Relaxed structures from a DFT study of OH adsorbed on fluorinated monoclinic HfO2(-111), with 18.3 F per nm²

They can include metastable forms and reference structures, such as a clean host or a free molecule. Learned potentials proposed many of the starting structures, and made any amorphous part.

A slab (F48HHf36O49, net moment 1 μB), relaxed in r2SCAN+rVV10 with the first 48 atoms held:
134
Lattice="11.8704 0 0 -4.9449 11.0328 0 0 0 28" pbc="T T F"
F 9.338 1.95 5.002
F 3.736 5.632 5
F -1.868 9.308 5
F 6.496 1.331 5.55
F 0.893 5.012 5.549
F 7.156 8.689 5.55
F 2.478 2.905 5.79
F 8.741 6.584 5.793
F 3.136 10.257 5.793
F -0.059 2.375 5.91
F 6.208 6.051 5.912
F 0.603 9.726 5.913
F 7.902 3.656 6.112
F 2.297 7.333 6.113
F -3.308 11.009 6.113
F 10.588 0.273 6.436
F 4.982 3.952 6.436
F -0.624 7.63 6.437
O 4.238 0.622 6.831
Hf 9.644 2.478 6.787
O -1.368 4.301 6.831
Hf 4.039 6.155 6.787
O 4.898 7.978 6.832
Hf -1.566 9.832 6.787
Hf 6.326 0.195 7.047
Hf 0.721 3.875 7.045
Hf 6.986 7.552 7.046
Hf 3.796 2.488 7.232
Hf -1.809 6.166 7.234
Hf 4.457 9.844 7.234
F 8.348 0.873 7.5
F 2.743 4.551 7.499
F -2.862 8.229 7.502
Hf 0.484 0.349 7.714
Hf 6.749 4.027 7.713
Hf 1.143 7.705 7.713
F 1.806 2.053 7.871
O 5.873 2.157 7.941
F 8.072 5.729 7.873
O 0.267 5.835 7.941
F 2.467 9.407 7.875
O 6.533 9.512 7.942
O -0.677 2.062 8.205
O 5.588 5.74 8.205
O -0.017 9.419 8.206
O 8.494 3.226 8.455
O 2.889 6.904 8.455
O -2.716 10.583 8.455
O 3.812 2.912 9.181
O -1.794 6.588 9.174
O 4.475 10.272 9.167
O 6.6 0.204 9.486
O 1.007 3.89 9.503
O 7.263 7.558 9.484
O 0.213 0.254 9.817
O 6.473 3.929 9.82
O 0.876 7.601 9.817
Hf 5.499 1.978 10.116
Hf -0.119 5.658 10.108
Hf 6.171 9.327 10.087
O 4.212 0.417 10.277
Hf -0.284 2.324 10.303
O -1.401 4.1 10.259
Hf 5.977 5.992 10.297
O 4.865 7.779 10.258
Hf 0.366 9.666 10.288
O 9.644 1.686 10.549
Hf 8.53 3.469 10.517
O 4.022 5.362 10.54
Hf 2.934 7.153 10.49
O -1.583 9.041 10.513
Hf -2.682 10.822 10.511
Hf 8.352 0.132 10.707
Hf 2.765 3.784 10.737
Hf -2.849 7.484 10.731
O 1.766 1.85 10.991
O 8.026 5.528 10.98
O 2.425 9.201 10.983
O 7.255 1.904 11.335
O -3.97 9.258 11.338
O 1.639 5.581 11.367
O 5.089 10.205 11.628
O 4.423 2.84 11.685
O -1.155 6.556 11.658
O 6.003 6.274 12.339
O 0.381 9.86 12.344
O -0.219 2.645 12.351
O 2.62 0.017 12.589
O 8.896 3.726 12.614
O 3.255 7.362 12.604
O 3.032 10.96 12.837
F 0.138 0.09 12.916
O 2.39 3.611 12.912
F 6.432 3.747 12.94
O -3.254 7.304 12.858
Hf 1.494 1.754 13.083
Hf 7.741 5.449 13.065
F 0.808 7.379 13.143
Hf 2.131 9.117 13.074
F 5.546 1.173 13.305
F 6.145 8.587 13.309
F -0.107 5.011 13.436
Hf 2.016 5.612 13.561
Hf 5.089 10.641 13.565
Hf 7.583 1.891 13.749
Hf 4.515 3.258 13.688
Hf -1.23 6.985 13.666
Hf -3.698 9.299 13.729
O 4.064 5.178 13.845
O 9.683 1.495 13.871
O -1.645 8.886 13.943
Hf -0.753 10.668 14.031
Hf -1.388 3.345 14.056
Hf 4.871 7.022 14.062
F 3.3 1.718 14.302
F -2.426 5.475 14.384
F 3.911 9.142 14.352
F 0.383 2.181 14.699
F 6.579 5.797 14.684
F 1.019 9.554 14.687
F 8.423 3.316 14.947
F 2.761 7.009 14.902
F -2.964 10.804 14.885
F 5.998 2.732 14.985
F 6.409 10.238 15.005
F 7.557 0.679 15.22
F 1.604 4.707 15.226
F 8.007 8.138 15.221
F -0.279 6.813 15.316
F 4.463 0.121 15.837
F -1.07 3.826 15.849
O 3.881 3.83 15.758
H 2.922 4.031 15.917
F 5.191 7.503 15.853

A slab (F48HHf36O49, net moment 1 μB), relaxed in r2SCAN+rVV10 with the first 48 atoms held:
134
Lattice="11.8704 0 0 -4.9449 11.0328 0 0 0 28" pbc="T T F"
F 9.338 1.95 5.002
F 3.736 5.632 5
F -1.868 9.308 5
F 6.496 1.331 5.55
F 0.893 5.012 5.549
F 7.156 8.689 5.55
F 2.478 2.905 5.79
F 8.741 6.584 5.793
F 3.136 10.257 5.793
F -0.059 2.375 5.91
F 6.208 6.051 5.912
F 0.603 9.726 5.913
F 7.902 3.656 6.112
F 2.297 7.333 6.113
F -3.308 11.009 6.113
F 10.588 0.273 6.436
F 4.982 3.952 6.436
F -0.624 7.63 6.437
O 4.238 0.622 6.831
Hf 9.644 2.478 6.787
O -1.368 4.301 6.831
Hf 4.039 6.155 6.787
O 4.898 7.978 6.832
Hf -1.566 9.832 6.787
Hf 6.326 0.195 7.047
Hf 0.721 3.875 7.045
Hf 6.986 7.552 7.046
Hf 3.796 2.488 7.232
Hf -1.809 6.166 7.234
Hf 4.457 9.844 7.234
F 8.348 0.873 7.5
F 2.743 4.551 7.499
F -2.862 8.229 7.502
Hf 0.484 0.349 7.714
Hf 6.749 4.027 7.713
Hf 1.143 7.705 7.713
F 1.806 2.053 7.871
O 5.873 2.157 7.941
F 8.072 5.729 7.873
O 0.267 5.835 7.941
F 2.467 9.407 7.875
O 6.533 9.512 7.942
O -0.677 2.062 8.205
O 5.588 5.74 8.205
O -0.017 9.419 8.206
O 8.494 3.226 8.455
O 2.889 6.904 8.455
O -2.716 10.583 8.455
O 3.807 2.926 9.158
O -1.797 6.602 9.165
O 4.486 10.267 9.205
O 6.575 0.149 9.445
O 1.018 3.863 9.465
O 7.26 7.598 9.485
O 0.213 0.244 9.821
O 6.461 3.958 9.803
O 0.857 7.601 9.802
Hf 5.514 1.964 10.066
Hf -0.095 5.631 10.067
Hf 6.159 9.327 10.116
O -1.367 4.076 10.231
O 4.2 0.407 10.258
Hf -0.303 2.302 10.285
Hf 5.984 5.999 10.31
O 4.857 7.803 10.27
Hf 0.38 9.659 10.3
O 9.648 1.685 10.51
Hf 8.516 3.476 10.525
Hf 2.912 7.145 10.504
Hf -2.669 10.833 10.507
O 4.053 5.353 10.581
O -1.575 9.046 10.6
Hf 8.325 0.182 10.697
Hf 2.756 3.799 10.702
Hf -2.869 7.466 10.714
O 1.75 1.857 11.016
O 8.015 5.554 10.968
O 2.396 9.165 10.998
O 7.262 1.913 11.118
O 1.641 5.56 11.306
O -3.984 9.299 11.377
O 4.408 2.778 11.622
O -1.177 6.497 11.595
O 5.195 10.326 11.853
O 6.104 6.429 12.334
O -0.333 2.364 12.393
O 0.523 10.137 12.376
O 9.073 3.907 12.529
O 3.304 7.322 12.568
O 2.596 0.026 12.658
O 3.234 10.799 12.72
F 6.341 3.944 12.804
F 0.808 7.474 12.798
O 2.409 3.627 12.876
O -3.177 7.317 12.866
Hf 1.493 1.793 13.096
Hf 7.785 5.411 13.122
Hf 2.219 9.044 13.13
F -0.042 4.873 13.282
F 5.839 1.474 13.469
Hf 4.507 3.362 13.517
Hf -1.131 6.955 13.513
F 0.212 0.041 13.584
Hf 1.968 5.649 13.705
F 6.371 8.71 13.67
O -1.401 8.878 13.748
Hf -3.453 9.293 13.668
O 4.047 5.244 13.911
Hf -1.459 3.337 13.971
Hf 4.971 7.053 13.993
Hf -0.568 10.74 14.004
Hf 4.974 10.858 14
O 9.315 1.69 14.246
F 4.077 8.993 14.205
F 3.413 1.773 14.299
F -2.318 5.547 14.409
F 0.435 2.378 14.708
F 6.691 6.004 14.71
F 0.918 9.388 14.699
F 7.929 3.707 14.75
F 2.505 7.31 14.777
F 0.183 6.55 14.949
F -2.422 10.64 15.057
Hf 7.25 1.817 15.179
O 3.066 10.923 15.235
F 5.551 3.134 15.263
F 1.885 4.59 15.27
F -3.571 8.335 15.306
F 5.405 0.574 15.598
F 5.779 10.503 15.684
F -1.388 3.722 15.827
F 4.946 7.283 15.876
H 2.963 10.374 16.022
F 7.473 2.007 17.01

A slab (F48HHf36O49, net moment 1 μB), relaxed in r2SCAN+rVV10 with the first 48 atoms held:
134
Lattice="11.8704 0 0 -4.9449 11.0328 0 0 0 28" pbc="T T F"
F 9.338 1.95 5.002
F 3.736 5.632 5
F -1.868 9.308 5
F 6.496 1.331 5.55
F 0.893 5.012 5.549
F 7.156 8.689 5.55
F 2.478 2.905 5.79
F 8.741 6.584 5.793
F 3.136 10.257 5.793
F -0.059 2.375 5.91
F 6.208 6.051 5.912
F 0.603 9.726 5.913
F 7.902 3.656 6.112
F 2.297 7.333 6.113
F -3.308 11.009 6.113
F 10.588 0.273 6.436
F 4.982 3.952 6.436
F -0.624 7.63 6.437
O 4.238 0.622 6.831
Hf 9.644 2.478 6.787
O -1.368 4.301 6.831
Hf 4.039 6.155 6.787
O 4.898 7.978 6.832
Hf -1.566 9.832 6.787
Hf 6.326 0.195 7.047
Hf 0.721 3.875 7.045
Hf 6.986 7.552 7.046
Hf 3.796 2.488 7.232
Hf -1.809 6.166 7.234
Hf 4.457 9.844 7.234
F 8.348 0.873 7.5
F 2.743 4.551 7.499
F -2.862 8.229 7.502
Hf 0.484 0.349 7.714
Hf 6.749 4.027 7.713
Hf 1.143 7.705 7.713
F 1.806 2.053 7.871
O 5.873 2.157 7.941
F 8.072 5.729 7.873
O 0.267 5.835 7.941
F 2.467 9.407 7.875
O 6.533 9.512 7.942
O -0.677 2.062 8.205
O 5.588 5.74 8.205
O -0.017 9.419 8.206
O 8.494 3.226 8.455
O 2.889 6.904 8.455
O -2.716 10.583 8.455
O 3.811 2.915 9.183
O -1.789 6.585 9.171
O 4.472 10.275 9.167
O 6.594 0.213 9.484
O 1.009 3.884 9.502
O 7.261 7.553 9.47
O 0.211 0.252 9.815
O 6.474 3.93 9.819
O 0.874 7.601 9.817
Hf 5.491 1.982 10.117
Hf -0.097 5.647 10.093
Hf 6.162 9.326 10.085
O 4.206 0.418 10.281
Hf -0.287 2.316 10.295
O -1.393 4.098 10.266
Hf 5.976 5.991 10.293
O 4.867 7.777 10.253
Hf 0.368 9.671 10.291
O 9.636 1.688 10.534
Hf 8.53 3.471 10.513
O 4.03 5.366 10.538
Hf 2.929 7.154 10.506
O -1.578 9.031 10.524
Hf -2.683 10.812 10.508
Hf 8.345 0.138 10.708
Hf -2.865 7.481 10.71
Hf 2.763 3.8 10.752
O 1.771 1.839 10.987
O 8.033 5.527 10.983
O 2.415 9.217 10.975
O 7.25 1.912 11.338
O -3.975 9.246 11.32
O 1.652 5.579 11.364
O -1.167 6.538 11.638
O 5.087 10.213 11.631
O 4.419 2.849 11.692
O -0.257 2.563 12.345
O 6.033 6.284 12.336
O 0.389 9.91 12.347
O 8.907 3.728 12.614
O 3.299 7.433 12.595
O -2.337 11.002 12.604
O -3.225 7.307 12.849
O 3.035 10.981 12.844
F 0.156 0.052 12.931
O 2.354 3.602 12.902
F 6.424 3.754 12.95
F 0.832 7.419 12.934
Hf 1.489 1.74 13.06
Hf 7.758 5.451 13.078
Hf 2.148 9.136 13.073
F 5.537 1.2 13.33
F -0.1 4.904 13.322
F 6.16 8.594 13.315
Hf -1.157 6.964 13.579
Hf 5.102 10.638 13.572
Hf 4.465 3.3 13.68
Hf 1.938 5.606 13.684
Hf -3.672 9.271 13.737
Hf 7.55 1.906 13.76
O 4.014 5.202 13.784
O 9.647 1.481 13.935
Hf -1.396 3.311 14.037
Hf 4.862 7.011 14.019
O -1.588 8.829 13.986
Hf -0.745 10.656 14.028
F 3.282 1.704 14.271
F -2.357 5.51 14.379
F 3.909 9.176 14.377
F 0.378 2.142 14.689
F 6.579 5.778 14.678
F 1.006 9.497 14.689
F 8.391 3.361 14.934
F 2.743 7.037 14.898
F -2.897 10.729 14.929
F 5.925 2.807 15.013
F 0.168 6.57 15.014
F 6.423 10.241 15.018
F 7.458 0.72 15.24
F 8.01 8.115 15.227
F 1.772 4.507 15.261
F 4.52 0.177 15.816
F -1.041 3.847 15.814
F 5.173 7.481 15.819
O 3.796 3.689 15.877
H 3.199 3.088 16.361

A slab (F48HHf36O49, net moment 1 μB), relaxed in r2SCAN+rVV10 with the first 48 atoms held:
134
Lattice="11.8704 0 0 -4.9449 11.0328 0 0 0 28" pbc="T T F"
F 9.338 1.95 5.002
F 3.736 5.632 5
F -1.868 9.308 5
F 6.496 1.331 5.55
F 0.893 5.012 5.549
F 7.156 8.689 5.55
F 2.478 2.905 5.79
F 8.741 6.584 5.793
F 3.136 10.257 5.793
F -0.059 2.375 5.91
F 6.208 6.051 5.912
F 0.603 9.726 5.913
F 7.902 3.656 6.112
F 2.297 7.333 6.113
F -3.308 11.009 6.113
F 10.588 0.273 6.436
F 4.982 3.952 6.436
F -0.624 7.63 6.437
O 4.238 0.622 6.831
Hf 9.644 2.478 6.787
O -1.368 4.301 6.831
Hf 4.039 6.155 6.787
O 4.898 7.978 6.832
Hf -1.566 9.832 6.787
Hf 6.326 0.195 7.047
Hf 0.721 3.875 7.045
Hf 6.986 7.552 7.046
Hf 3.796 2.488 7.232
Hf -1.809 6.166 7.234
Hf 4.457 9.844 7.234
F 8.348 0.873 7.5
F 2.743 4.551 7.499
F -2.862 8.229 7.502
Hf 0.484 0.349 7.714
Hf 6.749 4.027 7.713
Hf 1.143 7.705 7.713
F 1.806 2.053 7.871
O 5.873 2.157 7.941
F 8.072 5.729 7.873
O 0.267 5.835 7.941
F 2.467 9.407 7.875
O 6.533 9.512 7.942
O -0.677 2.062 8.205
O 5.588 5.74 8.205
O -0.017 9.419 8.206
O 8.494 3.226 8.455
O 2.889 6.904 8.455
O -2.716 10.583 8.455
O 3.81 2.923 9.162
O -1.78 6.588 9.202
O 4.466 10.281 9.161
O 7.233 7.506 9.441
O 6.624 0.185 9.468
O 0.997 3.917 9.481
O 0.195 0.28 9.806
O 6.463 3.921 9.803
O 0.873 7.599 9.82
Hf 5.514 1.95 10.064
Hf -0.103 5.646 10.106
Hf 6.174 9.32 10.065
O 4.237 0.399 10.228
Hf -0.282 2.32 10.318
O -1.405 4.122 10.266
Hf 5.981 5.982 10.297
O 4.858 7.765 10.26
Hf 0.353 9.657 10.296
Hf 8.518 3.464 10.505
Hf 2.933 7.159 10.51
O -1.567 9.037 10.506
Hf -2.693 10.833 10.527
O 9.656 1.675 10.58
O 4.027 5.369 10.603
Hf 8.359 0.119 10.707
Hf 2.736 3.785 10.708
Hf -2.89 7.536 10.687
O 1.748 1.877 10.971
O 8 5.492 10.985
O 2.404 9.214 11.024
O -3.949 9.265 11.12
O 7.247 1.879 11.314
O 1.616 5.619 11.375
O 4.433 2.819 11.588
O 5.076 10.142 11.625
O -1.058 6.638 11.833
O -0.171 2.73 12.351
O 6.125 6.455 12.369
O 0.306 9.714 12.402
O 2.812 0.233 12.528
O 8.933 3.672 12.559
O -3.017 7.114 12.715
O 3.246 7.381 12.661
F 0.102 0.238 12.842
F 6.431 3.79 12.789
O 2.434 3.644 12.856
O 3.065 10.972 12.882
Hf 1.525 1.729 13.135
Hf 7.828 5.363 13.115
Hf 2.128 9.153 13.105
F 5.539 1.173 13.298
Hf 4.494 3.282 13.498
F 6.505 8.815 13.46
Hf 5.172 10.706 13.52
F 0.868 7.377 13.574
Hf 7.557 1.935 13.73
F 0.074 5.042 13.665
Hf 2.158 5.607 13.655
O 4.209 5.197 13.755
O 9.649 1.551 13.911
Hf -1.319 3.374 14.009
Hf -1.256 7.14 13.962
Hf 5.04 7.058 14.007
Hf -0.861 10.69 14.034
F -2.228 5.338 14.263
O -1.879 8.989 14.273
F 4.079 9.124 14.302
F 3.299 1.94 14.434
F 0.432 2.332 14.725
F 6.546 5.709 14.683
F 1.054 9.7 14.72
O 1.822 0.059 14.839
F 8.163 3.57 14.781
F 5.827 2.867 14.93
F 3.183 6.955 15.055
F 8.594 7.245 15.186
Hf -3.944 9.143 15.155
F 7.481 0.859 15.28
F 2.002 4.665 15.298
F 6.25 10.482 15.257
F 6.065 7.923 15.589
H 1.844 0.521 15.691
F -0.519 6.838 15.679
F 4.3 0.143 15.864
F -1.302 3.592 15.89
F -3.693 9.367 16.98

A slab (F48Hf36O48), relaxed in r2SCAN+rVV10 with the first 48 atoms held:
132
Lattice="11.8704 0 0 -4.9449 11.0328 0 0 0 28" pbc="T T F"
F 9.338 1.95 5.002
F 3.736 5.632 5
F -1.868 9.308 5
F 6.496 1.331 5.55
F 0.893 5.012 5.549
F 7.156 8.689 5.55
F 2.478 2.905 5.79
F 8.741 6.584 5.793
F 3.136 10.257 5.793
F -0.059 2.375 5.91
F 6.208 6.051 5.912
F 0.603 9.726 5.913
F 7.902 3.656 6.112
F 2.297 7.333 6.113
F -3.308 11.009 6.113
F 10.588 0.273 6.436
F 4.982 3.952 6.436
F -0.624 7.63 6.437
O 4.238 0.622 6.831
Hf 9.644 2.478 6.787
O -1.368 4.301 6.831
Hf 4.039 6.155 6.787
O 4.898 7.978 6.832
Hf -1.566 9.832 6.787
Hf 6.326 0.195 7.047
Hf 0.721 3.875 7.045
Hf 6.986 7.552 7.046
Hf 3.796 2.488 7.232
Hf -1.809 6.166 7.234
Hf 4.457 9.844 7.234
F 8.348 0.873 7.5
F 2.743 4.551 7.499
F -2.862 8.229 7.502
Hf 0.484 0.349 7.714
Hf 6.749 4.027 7.713
Hf 1.143 7.705 7.713
F 1.806 2.053 7.871
O 5.873 2.157 7.941
F 8.072 5.729 7.873
O 0.267 5.835 7.941
F 2.467 9.407 7.875
O 6.533 9.512 7.942
O -0.677 2.062 8.205
O 5.588 5.74 8.205
O -0.017 9.419 8.206
O 8.494 3.226 8.455
O 2.889 6.904 8.455
O -2.716 10.583 8.455
O 3.808 2.915 9.155
O -1.79 6.598 9.166
O 4.46 10.292 9.197
O 6.592 0.151 9.47
O 1.012 3.865 9.459
O 7.255 7.589 9.491
O 0.217 0.246 9.818
O 6.465 3.946 9.805
O 0.885 7.617 9.82
Hf 5.53 1.964 10.067
Hf -0.094 5.631 10.075
Hf 6.133 9.355 10.133
O -1.37 4.079 10.232
O 4.213 0.413 10.286
Hf -0.292 2.3 10.284
Hf 5.979 6.002 10.297
O 4.857 7.794 10.258
Hf 0.379 9.663 10.293
O 9.656 1.677 10.54
Hf 8.526 3.464 10.522
O 4.033 5.368 10.546
Hf 2.927 7.145 10.515
O -1.579 9.037 10.548
Hf -2.668 10.822 10.494
Hf 2.749 3.805 10.691
Hf -2.871 7.468 10.7
Hf 8.348 0.148 10.77
O 1.772 1.84 11.001
O 8.005 5.545 10.962
O 2.422 9.218 11.065
O 7.277 1.897 11.168
O 1.639 5.555 11.314
O -3.97 9.279 11.368
O 4.423 2.863 11.589
O -1.177 6.502 11.611
O 5.071 10.249 11.732
O 6.04 6.336 12.35
O -0.284 2.426 12.365
O 0.408 9.944 12.375
O 9.059 3.896 12.542
O 3.323 7.349 12.595
O -2.306 11.029 12.637
O -3.21 7.289 12.849
O 2.4 3.599 12.866
F 6.417 3.81 12.879
F 0.82 7.364 12.887
Hf 1.502 1.762 13.088
Hf 7.758 5.406 13.089
Hf 2.157 9.008 13.142
F 5.589 1.333 13.187
O 2.901 10.939 13.165
F -0.093 4.836 13.304
F -4.728 11.018 13.294
Hf 4.501 3.299 13.506
Hf -1.154 6.872 13.549
F 6.231 8.673 13.516
Hf -3.509 9.239 13.644
Hf 5.057 10.651 13.743
Hf 1.932 5.55 13.764
O -1.478 8.781 13.851
O 9.472 1.49 14.042
Hf 10.394 3.246 13.972
O 4.033 5.161 13.955
Hf 4.899 6.988 14.039
Hf -0.648 10.641 13.96
F 3.369 1.763 14.336
F -2.41 5.535 14.448
F 3.924 9.054 14.379
Hf 7.331 1.529 14.524
F 0.404 2.204 14.697
F 6.636 5.842 14.703
F 0.919 9.273 14.718
F 8.135 3.366 14.818
F 2.634 7.098 14.867
F 0.185 6.478 14.989
F -2.551 10.611 15.009
F 5.747 2.896 15.091
F 1.816 4.432 15.279
F 8.062 8.297 15.257
F 5.499 0.475 15.359
F 5.963 10.456 15.413
F -1.256 3.745 15.784
F 5.08 7.352 15.882
F 7.938 0.608 16.031
